Relaxed structures from a DFT study of these cases:
- an O vacancy with added 2 H near the interface of amorphous Al2O3 on amorphous InGaZnO4
- an O vacancy near the interface of amorphous Al2O3 on amorphous InGaZnO4

They can include metastable forms and reference structures, such as a clean host or a free molecule. Learned potentials proposed many of the starting structures, and made any amorphous part.

A periodic cell (Al52Ga20H2In20O157Zn20, charge +2), relaxed in r2SCAN:
271
Lattice="11 0 0 0 11 0 0 0 25.6374" pbc="T T T"
Ga 8.334 3.603 0.226
O 7.601 9.429 0.271
O 0.372 9.854 0.322
In 2.572 3.925 0.424
Zn 6.804 0.151 0.602
Zn 3.633 0.612 0.644
O 5.789 7.098 0.684
O 8.823 5.248 1.043
In 10.783 5.984 0.981
In 3.677 7.307 1.036
Ga 5.777 5.183 1.079
In 9.453 9.064 1.119
O 5.872 3.148 1.175
O 1.482 7.468 1.212
O 3.905 5.262 1.327
H 3.157 9.943 1.424
O 3.026 2.224 1.596
O 9.148 2.594 1.564
Zn 0.039 2.835 1.635
O 0.443 0.893 1.745
Zn 1.644 10.212 1.915
O 5.349 0.234 2.057
O 0.866 4.492 2.154
H 1.39 7.315 2.216
Ga 5.748 1.981 2.536
O 9.73 7.413 2.494
O 8.848 10.452 2.613
O 6.383 5.54 2.897
Zn 8.45 5.722 2.943
O 4.29 7.869 2.977
Ga 10.391 0.273 3.151
Ga 2.836 2.01 3.395
O 0.459 9.679 3.447
Zn 8.788 2.776 3.451
O 1.246 6.807 3.627
In 4.382 9.923 3.561
O 7.158 1.803 3.673
O 2.759 0.226 3.824
O 4.596 2.565 3.887
Ga 1.37 4.889 3.904
Ga 10.788 7.932 3.935
Zn 5.025 4.61 4.005
O 9.26 4.451 4.225
In 6.123 7.336 4.231
O 1.639 2.981 4.324
O 6.213 9.408 4.333
Zn 3.064 7.11 4.382
In 7.661 10.892 4.434
O 10.041 1.466 4.464
O 3.227 5.156 4.498
O 7.975 6.896 5.034
Zn 1.619 10.064 5.024
O 3.13 8.873 5.161
O 6.184 4.088 5.515
Ga 5.64 2.316 5.561
Zn 0.017 2.854 5.585
O 10.725 8.053 5.718
O 0.795 4.882 5.755
O 8.956 10.127 5.843
O 6.597 0.857 6.028
In 8.277 4.957 5.96
O 5.048 6.781 6.002
In 2.708 3.955 6.286
O 4.027 2.215 6.531
Zn 0.331 6.475 6.72
In 8.757 8.198 6.703
O 0.992 10.664 6.749
In 4.023 8.273 6.999
In 9.944 0.455 7.095
O 1.387 2.498 7.125
O 9.652 2.577 7.08
Zn 2.671 0.849 7.153
Zn 5.608 5.352 7.349
O 9.46 6.22 7.369
O 4.196 10.357 7.398
O 1.854 7.571 7.565
O 7.401 4.466 7.789
O 6.973 8.752 7.781
In 6.365 10.809 7.808
O 3.933 4.458 7.897
Ga 0.908 9.156 7.865
O 10.172 8.892 8.438
O 8.345 0.38 8.488
In 7.998 2.583 8.546
Ga 4.306 2.702 8.505
O 5.984 1.907 8.605
In 0.201 3.085 8.767
Zn 8.534 5.54 9.014
O 3.25 1.165 9.094
O 4.208 8.279 9.112
O 10.851 1 9.228
O 5.87 6.076 9.238
Ga 3.847 10.168 9.311
O 1.94 9.704 9.354
O 9.428 3.852 9.642
Zn 2.253 7.504 9.565
In 6.319 8.108 9.677
O 5.635 10.428 9.927
Zn 1.543 0.504 9.987
O 1.636 3.907 9.992
Ga 9.986 7.95 10.068
O 8.307 7.096 10.195
O 4.476 3.403 10.338
Ga 4.693 5.263 10.371
O 0.461 6.922 10.353
In 9.299 0.233 10.468
Zn 5.945 1.425 10.554
O 7.875 1.793 10.664
O 3.177 6.354 10.786
Ga 2.82 2.998 11.164
O 9.741 9.373 11.262
O 2.068 1.387 11.574
In 1.184 5.337 11.613
In 9.129 3.068 11.715
O 3.417 9.353 11.764
O 5.418 5.906 12.021
Zn 7.506 6.389 11.989
Ga 4.223 7.496 11.96
O 5.925 8.438 11.963
O 5.143 1.242 12.264
O 10.966 3.655 12.291
Zn 5.064 10.323 12.29
O 10.06 1.017 12.385
O 2.799 4.179 12.549
O 8.115 4.68 12.467
Ga 0.847 1.25 12.914
Ga 9.809 8.954 13.077
O 8.309 7.801 13.236
Ga 2.295 9.13 13.252
Zn 4.329 4.855 13.431
O 0.545 8.285 13.376
O 3.24 7.375 13.48
O 0.55 5.62 13.632
Ga 5.946 2.025 13.677
O 7.817 2.207 13.731
Ga 6.691 8.467 13.797
O 1.489 10.759 13.801
O 5.873 3.829 14.008
O 6.262 10.225 14.045
Al 0.034 4.001 14.095
Al 7.719 4.106 14.087
O 0.725 2.351 14.347
O 9.522 10.022 14.547
Al 0.637 7.007 14.623
In 9.307 1.133 14.802
O 9.393 3.82 14.869
O 7.439 5.621 15.057
O 3.086 9.267 15.059
O 5.716 7.64 15.226
O 4.111 5.715 15.313
Al 3.622 7.54 15.3
O 5.333 1.473 15.37
Al 1.898 10.47 15.544
O 10.196 7.285 15.585
O 1.962 6.792 15.72
Al 6.182 10.949 15.661
O 3.042 3.395 15.755
Al 5.801 5.745 15.838
O 0.664 4.255 15.988
Al 2.441 5.058 16.041
Al 8.642 6.529 16.041
Al 9.819 9.028 16.03
Al 1.372 2.508 16.058
O 7.827 0.338 16.218
O 2.219 0.991 16.273
O 8.173 8.294 16.326
O 0.465 9.698 16.336
Al 4.583 2.791 16.373
O 10.49 1.888 16.534
Al 9.775 3.594 16.689
O 5.716 4.145 16.771
O 5.527 9.778 16.795
Al 6.512 8.254 16.937
O 8.924 5.185 17.198
O 8.044 2.847 17.255
O 3.949 7.687 17.275
O 6.641 6.43 17.379
Al 7.254 4.373 17.621
O 2.739 10.192 17.729
Al 7.888 1.181 17.774
O 2.502 5.219 17.817
Al 4.188 9.329 17.847
O 4.275 1.959 17.887
O 1.531 2.592 18.028
Al 0.994 9.602 18.046
Al 2.628 1.061 18.11
Al 2.726 6.884 18.311
O 10.32 3.543 18.498
O 1.373 7.965 18.544
O 10.188 9.11 18.529
O 6.47 0.56 18.644
Al 10.869 1.8 18.614
Al 1.163 4.311 18.645
O 6.748 8.538 18.719
O 0.852 0.213 18.818
O 9.297 0.836 18.773
O 0.135 5.759 18.93
Al 9.459 5.073 19.224
Al 7.215 6.825 19.152
O 7.458 4.791 19.332
O 8.953 6.863 19.34
Al 10.706 7.463 19.273
Al 5.099 1.553 19.427
O 4.567 9.373 19.649
Al 9.485 10.308 19.632
Al 6.389 10.012 19.783
O 3.356 0.918 19.868
O 3.462 6.76 19.929
O 1.927 4.227 20.32
O 0.453 1.916 20.432
O 5.963 2.865 20.388
O 5.967 6.447 20.376
O 8.003 10.152 20.501
Al 0.964 0.201 20.703
Al 6.16 4.676 20.769
Al 4.838 7.796 20.752
O 5.607 0.406 20.896
O 2.078 9.766 20.853
Al 3.749 10.505 20.914
O 9.751 4.71 20.955
Al 2.959 5.487 21.04
O 0.113 7.497 21.01
O 10.444 10.361 21.075
Al 1.335 2.986 21.442
O 6.171 8.832 21.53
O 4.394 4.612 21.645
Al 6.587 1.753 21.712
Al 0.056 5.775 21.804
Al 1.679 8.157 21.762
O 3.603 8.198 22.042
O 1.825 6.264 22.143
Al 7.64 9.583 22.12
O 8.258 2.294 22.2
O 7.193 4.838 22.293
Al 8.867 4.126 22.388
O 1.004 0.455 22.541
O 2.721 2.422 22.471
O 0.461 3.943 22.596
O 3.885 10.895 22.727
Al 10.637 10.193 22.846
Al 4.153 3.364 22.878
O 9.096 9.026 22.976
O 7.127 0.088 23.075
O 5.636 2.408 23.074
O 9.842 5.926 23.119
Al 2.493 0.827 23.292
O 0.815 8.846 23.302
Al 6.588 5.722 23.713
O 5.044 6.45 23.705
Al 4.158 7.916 23.663
Al 5.396 10.797 23.654
Al 8.53 1.422 23.759
Al 9.311 7.433 23.764
O 9.979 0.419 24.18
O 9.304 3.514 24.161
O 7.618 7.116 24.209
Al 0.081 3.835 24.267
O 5.386 9.121 24.295
O 4.064 3.45 24.649
O 2.86 8.06 24.867
O 2.175 0.495 24.965
Al 5.74 2.657 24.968
O 6.667 4.501 25.048
Al 1.072 8.418 25.039
O 5.196 0.814 25.106
O 7.501 1.88 25.16
O 0.984 5.064 25.152
O 10.319 7.652 25.248
Al 6.593 8.166 25.209
O 0.569 2.506 25.321
Al 0.431 0.694 25.438

A periodic cell (Al52Ga20H2In20O157Zn20, charge +1, net moment 1 μB), relaxed in r2SCAN:
271
Lattice="11 0 0 0 11 0 0 0 25.6374" pbc="T T T"
Ga 8.248 3.718 0.333
O 7.507 9.455 0.328
O 0.251 9.95 0.254
In 2.479 3.834 0.477
Zn 6.792 0.222 0.57
Zn 3.552 0.581 0.695
O 5.627 7.157 0.742
In 3.343 7.142 0.764
O 8.899 5.311 1.097
In 10.88 6.135 1.133
O 1.345 7.747 1.059
In 9.38 9.073 1.133
O 5.887 3.208 1.222
Ga 5.7 5.233 1.156
O 3.818 5.244 1.336
H 3.084 10.11 1.514
O 9.041 2.631 1.609
O 3.085 2.202 1.658
Zn 10.92 2.898 1.701
O 0.411 0.996 1.758
Zn 1.556 9.666 1.767
O 5.419 0.259 2.094
O 0.9 4.479 2.157
H 5.014 7.744 2.225
Ga 5.798 2.005 2.568
O 9.725 7.456 2.568
O 4.146 7.994 2.646
O 8.943 10.472 2.638
O 6.388 5.616 2.955
Zn 8.511 5.703 3.009
Ga 10.518 0.254 3.175
Ga 2.896 1.989 3.451
Zn 8.817 2.716 3.543
O 0.565 9.66 3.468
O 1.278 6.737 3.625
In 4.453 9.973 3.584
O 7.194 1.758 3.727
O 4.656 2.601 3.914
Ga 1.437 4.879 3.914
Ga 10.887 7.905 3.957
O 2.944 0.291 4.112
Zn 5.146 4.593 4.134
O 6.298 9.217 4.081
O 9.359 4.396 4.247
Zn 3.11 7.076 4.214
O 1.699 3 4.335
In 7.67 10.775 4.367
O 3.325 5.168 4.506
O 10.138 1.392 4.561
In 6.32 7.235 4.565
Zn 1.74 10.011 5.043
O 3.262 8.772 5.072
O 8.183 6.78 5.191
Ga 5.688 2.242 5.565
Zn 0.101 2.905 5.578
O 6.34 3.984 5.577
O 0.883 4.886 5.788
O 10.836 8.065 5.753
O 8.944 10.069 5.83
O 6.419 0.615 5.9
In 8.49 4.813 6.088
O 5.126 6.714 6.178
In 2.783 3.979 6.318
O 4.074 2.231 6.553
O 1.025 10.662 6.727
Zn 0.437 6.476 6.752
In 8.885 8.165 6.789
In 9.97 0.539 6.893
O 9.639 2.708 7.015
In 3.975 8.211 7.026
Zn 2.72 0.846 7.106
O 1.429 2.507 7.129
O 4.178 10.303 7.383
Zn 5.706 5.311 7.48
O 9.618 6.168 7.482
O 1.895 7.604 7.612
O 7.058 8.722 7.822
In 6.414 10.763 7.788
O 7.469 4.489 7.891
Ga 0.923 9.197 7.887
O 3.988 4.452 7.956
O 8.41 0.425 8.37
Ga 4.348 2.684 8.521
O 10.207 8.885 8.495
O 6.024 1.877 8.571
In 8.034 2.579 8.579
In 0.246 3.102 8.761
O 3.29 1.152 9.091
Zn 8.638 5.523 9.101
O 10.897 1.02 9.173
O 4.228 8.271 9.152
Ga 3.868 10.167 9.286
O 5.91 6.063 9.351
O 1.956 9.715 9.385
Zn 2.276 7.539 9.629
O 9.484 3.806 9.693
In 6.34 8.102 9.701
O 5.664 10.417 9.903
Zn 1.571 0.537 9.973
O 1.671 3.897 10.025
Ga 10.018 7.928 10.11
O 8.344 7.077 10.253
In 9.358 0.204 10.368
O 4.518 3.379 10.377
Ga 4.708 5.246 10.437
O 0.501 6.921 10.411
Zn 5.976 1.373 10.543
O 7.899 1.734 10.646
O 3.189 6.339 10.828
Ga 2.856 2.982 11.187
O 9.736 9.371 11.266
O 2.094 1.377 11.596
In 1.196 5.311 11.638
In 9.139 3.007 11.737
O 3.402 9.347 11.802
Zn 7.513 6.366 12.013
Ga 4.214 7.494 11.999
O 5.906 8.447 11.997
O 5.414 5.906 12.1
O 10.077 0.996 12.313
O 5.162 1.228 12.264
O 10.974 3.627 12.327
Zn 5.039 10.319 12.316
O 8.118 4.642 12.469
O 2.798 4.148 12.59
Ga 0.831 1.262 12.902
Ga 9.781 8.975 13.076
O 8.296 7.801 13.264
Ga 2.265 9.14 13.273
O 0.513 8.303 13.403
Zn 4.324 4.838 13.462
O 3.201 7.38 13.505
O 0.51 5.623 13.642
Ga 5.953 2 13.687
O 7.829 2.188 13.744
Ga 6.67 8.468 13.81
O 1.468 10.775 13.818
O 5.869 3.801 14.023
Al 10.999 4.001 14.118
Al 7.701 4.102 14.092
O 6.248 10.227 14.074
O 0.601 2.297 14.388
O 9.486 10.041 14.547
Al 0.601 7.011 14.63
In 9.323 1.145 14.838
O 9.358 3.84 14.899
O 7.402 5.628 15.055
O 3.042 9.272 15.09
O 5.68 7.644 15.24
O 4.075 5.716 15.327
Al 3.58 7.543 15.314
O 5.315 1.475 15.387
O 10.162 7.298 15.598
Al 1.857 10.483 15.565
O 1.921 6.792 15.734
Al 6.171 10.955 15.684
O 3.004 3.392 15.758
Al 5.766 5.754 15.844
O 0.638 4.261 15.975
Al 2.407 5.058 16.047
Al 8.605 6.54 16.036
Al 9.773 9.043 16.024
Al 1.321 2.517 16.082
O 7.815 0.347 16.243
O 2.173 1.009 16.293
O 8.13 8.303 16.329
Al 4.548 2.79 16.383
O 0.405 9.731 16.354
O 10.448 1.913 16.592
Al 9.717 3.611 16.714
O 5.673 4.153 16.779
O 5.486 9.787 16.8
Al 6.466 8.259 16.942
O 8.875 5.206 17.208
O 7.998 2.869 17.267
O 3.896 7.7 17.275
O 6.594 6.433 17.387
Al 7.204 4.394 17.637
O 2.677 10.213 17.736
Al 7.843 1.204 17.792
O 2.451 5.229 17.822
Al 4.127 9.348 17.829
O 4.229 1.979 17.908
O 1.487 2.626 18.045
Al 2.575 1.088 18.135
Al 0.932 9.639 18.068
Al 2.658 6.903 18.299
O 10.272 3.579 18.515
O 1.312 7.993 18.537
O 6.417 0.585 18.639
Al 10.815 1.834 18.63
O 10.134 9.151 18.561
Al 1.114 4.338 18.668
O 6.694 8.545 18.722
O 0.799 0.257 18.831
O 9.243 0.876 18.803
O 0.085 5.794 18.922
Al 9.411 5.104 19.228
Al 7.159 6.836 19.161
O 7.415 4.8 19.349
O 8.897 6.888 19.333
Al 10.646 7.495 19.268
Al 5.049 1.574 19.458
O 4.501 9.395 19.621
Al 9.417 10.346 19.66
Al 6.32 10.032 19.773
O 3.277 0.951 19.885
O 3.4 6.773 19.911
O 0.393 1.973 20.446
O 5.921 2.864 20.445
O 1.854 4.274 20.351
O 5.895 6.444 20.358
O 7.926 10.192 20.506
Al 0.905 0.255 20.716
Al 4.78 7.816 20.698
Al 6.099 4.681 20.794
O 2.002 9.808 20.844
O 5.511 0.409 20.873
Al 3.691 10.525 20.919
O 9.707 4.765 20.961
O 0.036 7.538 21.003
Al 2.897 5.532 21.056
O 10.372 10.432 21.096
Al 1.254 3.04 21.483
O 6.113 8.821 21.495
O 4.329 4.654 21.67
Al 6.547 1.715 21.8
Al 10.99 5.842 21.816
Al 1.593 8.223 21.756
O 3.554 8.26 21.975
O 1.759 6.334 22.145
Al 7.527 9.645 22.131
O 8.213 2.391 22.247
O 7.121 4.912 22.322
Al 8.809 4.242 22.403
O 0.947 0.519 22.539
O 2.652 2.491 22.503
O 0.397 4.025 22.642
O 3.804 10.939 22.74
Al 4.094 3.413 22.916
Al 10.54 10.298 22.873
O 6.941 0.142 22.995
O 8.983 9.111 23.007
O 5.573 2.463 23.109
O 9.731 5.983 23.115
Al 2.425 0.887 23.305
O 0.688 8.912 23.259
Al 4.118 7.996 23.588
Al 6.497 5.778 23.745
O 4.943 6.498 23.746
Al 5.299 10.857 23.691
Al 9.192 7.5 23.781
Al 8.662 1.755 23.86
O 9.959 0.573 24.199
O 9.272 3.566 24.214
O 7.505 7.175 24.245
Al 0.054 3.984 24.331
O 5.319 9.168 24.294
O 4.015 3.499 24.689
O 2.754 8.142 24.686
O 2.126 0.592 24.978
Al 5.684 2.696 25.002
Al 0.941 8.465 24.978
O 6.621 4.592 25.104
O 5.128 0.86 25.15
O 7.452 1.957 25.166
O 0.987 5.199 25.202
O 10.191 7.708 25.242
Al 6.481 8.214 25.264
O 0.564 2.632 25.366
Al 0.413 0.782 25.525

A periodic cell (Al52Ga20H2In20O157Zn20, charge +1, net moment 1 μB), relaxed in r2SCAN:
271
Lattice="11 0 0 0 11 0 0 0 25.6374" pbc="T T T"
Ga 8.308 3.71 0.297
O 7.534 9.477 0.326
O 0.259 9.899 0.269
In 2.531 3.913 0.464
Zn 6.799 0.232 0.628
O 5.635 7.158 0.64
Zn 3.617 0.627 0.743
O 1.476 7.674 0.967
Ga 5.711 5.23 1.105
O 8.91 5.313 1.067
O 5.847 3.189 1.191
In 10.914 6.099 1.153
In 3.556 7.327 1.153
In 9.374 9.076 1.163
O 3.844 5.291 1.337
H 3.119 9.986 1.482
O 3.042 2.237 1.648
O 9.119 2.624 1.558
O 0.446 0.932 1.724
Zn 0.006 2.849 1.668
Zn 1.558 9.72 1.804
O 5.325 0.269 2.079
O 0.918 4.456 2.16
O 9.737 7.455 2.526
Ga 5.738 2.02 2.562
O 8.884 10.488 2.639
O 6.37 5.583 2.879
Zn 8.451 5.754 2.963
O 4.28 7.908 3.025
Ga 10.468 0.276 3.139
Ga 2.849 2.012 3.448
O 0.508 9.662 3.448
Zn 8.807 2.778 3.472
O 1.225 6.726 3.606
In 4.398 9.957 3.65
O 7.165 1.819 3.673
O 4.608 2.616 3.917
Ga 1.374 4.864 3.947
O 2.854 0.286 4.029
Ga 10.851 7.904 3.953
Zn 5.041 4.655 4.055
O 9.28 4.464 4.218
In 6.13 7.362 4.287
O 10.064 1.465 4.447
O 1.638 2.982 4.357
Zn 3.002 7.119 4.372
O 6.249 9.436 4.354
In 7.709 10.923 4.458
O 3.236 5.17 4.551
O 8.005 6.897 5.03
Zn 1.635 10.085 5.048
O 3.111 8.847 5.206
O 6.223 4.108 5.526
Ga 5.663 2.34 5.578
Zn 0.042 2.815 5.619
O 10.77 8.061 5.739
O 0.798 4.861 5.812
O 8.976 10.135 5.88
In 8.306 4.962 5.968
O 6.635 0.89 6.054
O 5.096 6.782 6.06
In 2.722 3.984 6.345
O 4.059 2.247 6.567
Zn 0.344 6.468 6.747
In 8.776 8.2 6.706
O 1.01 10.668 6.784
In 4.014 8.249 7.031
Zn 2.706 0.852 7.145
O 9.675 2.558 7.109
In 9.963 0.432 7.162
O 1.42 2.491 7.16
Zn 5.642 5.354 7.38
O 9.469 6.232 7.391
O 4.222 10.352 7.411
O 1.866 7.551 7.61
O 7.422 4.464 7.805
O 6.997 8.764 7.805
In 6.381 10.813 7.819
Ga 0.924 9.145 7.87
O 3.96 4.475 7.962
O 8.347 0.38 8.537
Ga 4.32 2.702 8.531
O 10.187 8.902 8.462
O 5.995 1.905 8.637
In 8.008 2.582 8.559
In 0.211 3.089 8.781
Zn 8.538 5.55 9.027
O 3.261 1.163 9.114
O 4.223 8.284 9.148
O 10.847 1.014 9.294
O 5.9 6.072 9.28
Ga 3.86 10.178 9.315
O 1.955 9.699 9.371
Zn 2.253 7.528 9.607
O 9.435 3.862 9.66
In 6.334 8.113 9.687
Zn 1.553 0.499 9.996
O 1.642 3.907 10.02
O 5.629 10.44 9.98
Ga 9.992 7.96 10.085
O 8.318 7.099 10.226
O 4.485 3.396 10.379
Ga 4.689 5.262 10.374
O 0.467 6.939 10.404
In 9.287 0.242 10.517
Zn 5.942 1.447 10.583
O 7.872 1.808 10.706
O 3.175 6.35 10.809
Ga 2.822 2.99 11.186
O 9.746 9.378 11.295
O 2.059 1.382 11.599
In 1.192 5.339 11.63
In 9.13 3.102 11.711
O 3.406 9.344 11.801
O 5.406 5.904 12.044
Zn 7.489 6.387 11.991
Ga 4.215 7.496 11.982
O 5.917 8.434 11.996
O 5.124 1.248 12.293
O 10.96 3.666 12.311
Zn 5.073 10.325 12.257
O 10.039 1.031 12.472
O 8.095 4.681 12.492
O 2.787 4.166 12.579
Ga 0.846 1.256 12.942
Ga 9.798 8.934 13.096
O 8.299 7.784 13.269
Ga 2.287 9.133 13.281
Zn 4.319 4.859 13.434
O 0.539 8.287 13.415
O 3.23 7.372 13.508
Ga 5.917 2.03 13.706
O 0.565 5.619 13.664
O 7.783 2.212 13.778
Ga 6.677 8.466 13.807
O 1.477 10.761 13.835
O 5.85 3.836 14.047
Al 0.03 4.004 14.109
Al 7.705 4.097 14.105
O 6.263 10.225 14.062
O 0.744 2.371 14.365
O 9.5 10.007 14.56
Al 0.631 7.007 14.652
In 9.297 1.121 14.784
O 9.39 3.829 14.879
O 7.425 5.608 15.083
O 3.064 9.262 15.099
O 5.7 7.631 15.243
O 4.09 5.709 15.336
Al 3.609 7.534 15.318
O 5.316 1.467 15.404
O 10.184 7.283 15.608
Al 1.875 10.47 15.574
Al 6.18 10.947 15.671
O 3.026 3.389 15.788
Al 5.782 5.724 15.845
O 1.948 6.793 15.761
O 0.648 4.258 16.024
Al 8.629 6.525 16.05
Al 9.794 9.027 16.039
Al 1.355 2.509 16.08
Al 2.429 5.053 16.06
O 7.825 0.331 16.232
O 2.198 0.993 16.304
O 8.155 8.284 16.35
Al 4.564 2.782 16.403
O 0.433 9.708 16.365
O 10.476 1.888 16.543
Al 9.762 3.593 16.694
O 5.693 4.135 16.799
O 5.512 9.777 16.8
Al 6.483 8.24 16.94
O 8.908 5.185 17.213
O 8.03 2.851 17.256
O 3.931 7.689 17.286
O 6.617 6.415 17.392
Al 7.238 4.373 17.631
Al 7.873 1.187 17.777
O 2.488 5.214 17.836
Al 4.157 9.338 17.831
O 2.704 10.198 17.754
O 4.25 1.96 17.924
Al 2.601 1.069 18.142
O 1.508 2.598 18.058
Al 0.961 9.617 18.075
Al 2.689 6.889 18.301
O 10.297 3.547 18.512
O 6.452 0.569 18.645
Al 10.844 1.811 18.634
O 1.343 7.975 18.554
O 10.163 9.125 18.566
Al 1.136 4.321 18.652
O 6.712 8.526 18.725
O 0.821 0.23 18.847
O 9.272 0.852 18.796
O 0.108 5.772 18.911
Al 9.438 5.079 19.221
Al 7.189 6.816 19.153
O 7.446 4.778 19.346
O 8.924 6.866 19.342
Al 10.673 7.469 19.272
Al 5.079 1.552 19.462
O 4.535 9.381 19.629
Al 9.453 10.325 19.658
Al 6.356 10.02 19.762
O 3.31 0.927 19.901
O 3.428 6.762 19.92
O 1.876 4.261 20.345
O 5.961 2.843 20.432
O 5.926 6.424 20.353
O 0.421 1.942 20.465
O 7.96 10.152 20.5
Al 0.934 0.227 20.73
Al 4.816 7.797 20.684
Al 6.135 4.66 20.78
O 5.556 0.387 20.885
O 2.031 9.781 20.856
Al 3.72 10.498 20.926
O 9.745 4.736 20.955
O 0.078 7.504 21.008
Al 2.932 5.507 21.053
O 10.401 10.402 21.106
Al 1.29 3.024 21.473
O 6.14 8.792 21.523
O 4.359 4.608 21.645
Al 1.633 8.185 21.749
Al 6.599 1.709 21.771
Al 0.028 5.805 21.82
O 3.587 8.251 21.974
Al 7.572 9.615 22.129
O 8.252 2.374 22.23
O 1.807 6.312 22.161
O 7.153 4.882 22.313
Al 8.843 4.213 22.395
O 2.676 2.455 22.505
O 0.986 0.463 22.566
O 0.442 4.009 22.633
O 3.847 10.912 22.751
Al 4.127 3.378 22.898
Al 10.573 10.248 22.879
O 7.042 0.148 22.988
O 9.027 9.07 23.005
O 5.595 2.401 23.093
O 9.755 5.952 23.105
Al 2.464 0.86 23.317
O 0.739 8.848 23.29
Al 4.276 8.007 23.532
Al 6.527 5.761 23.729
O 4.968 6.464 23.659
Al 5.381 10.906 23.659
Al 8.66 1.685 23.841
Al 9.22 7.458 23.782
O 9.982 0.519 24.195
O 9.311 3.519 24.195
O 7.531 7.16 24.233
O 5.426 9.195 24.243
Al 0.091 3.909 24.318
O 4.047 3.492 24.666
O 2.94 8.447 24.736
H 3.023 9.419 24.82
O 2.195 0.432 24.987
Al 5.716 2.688 25
Al 0.883 8.415 25.018
O 5.163 0.852 25.143
O 6.648 4.571 25.08
O 7.477 1.947 25.164
O 0.97 5.149 25.195
O 0.646 2.55 25.308
O 10.195 7.672 25.261
Al 6.542 8.23 25.254
Al 0.45 0.727 25.499
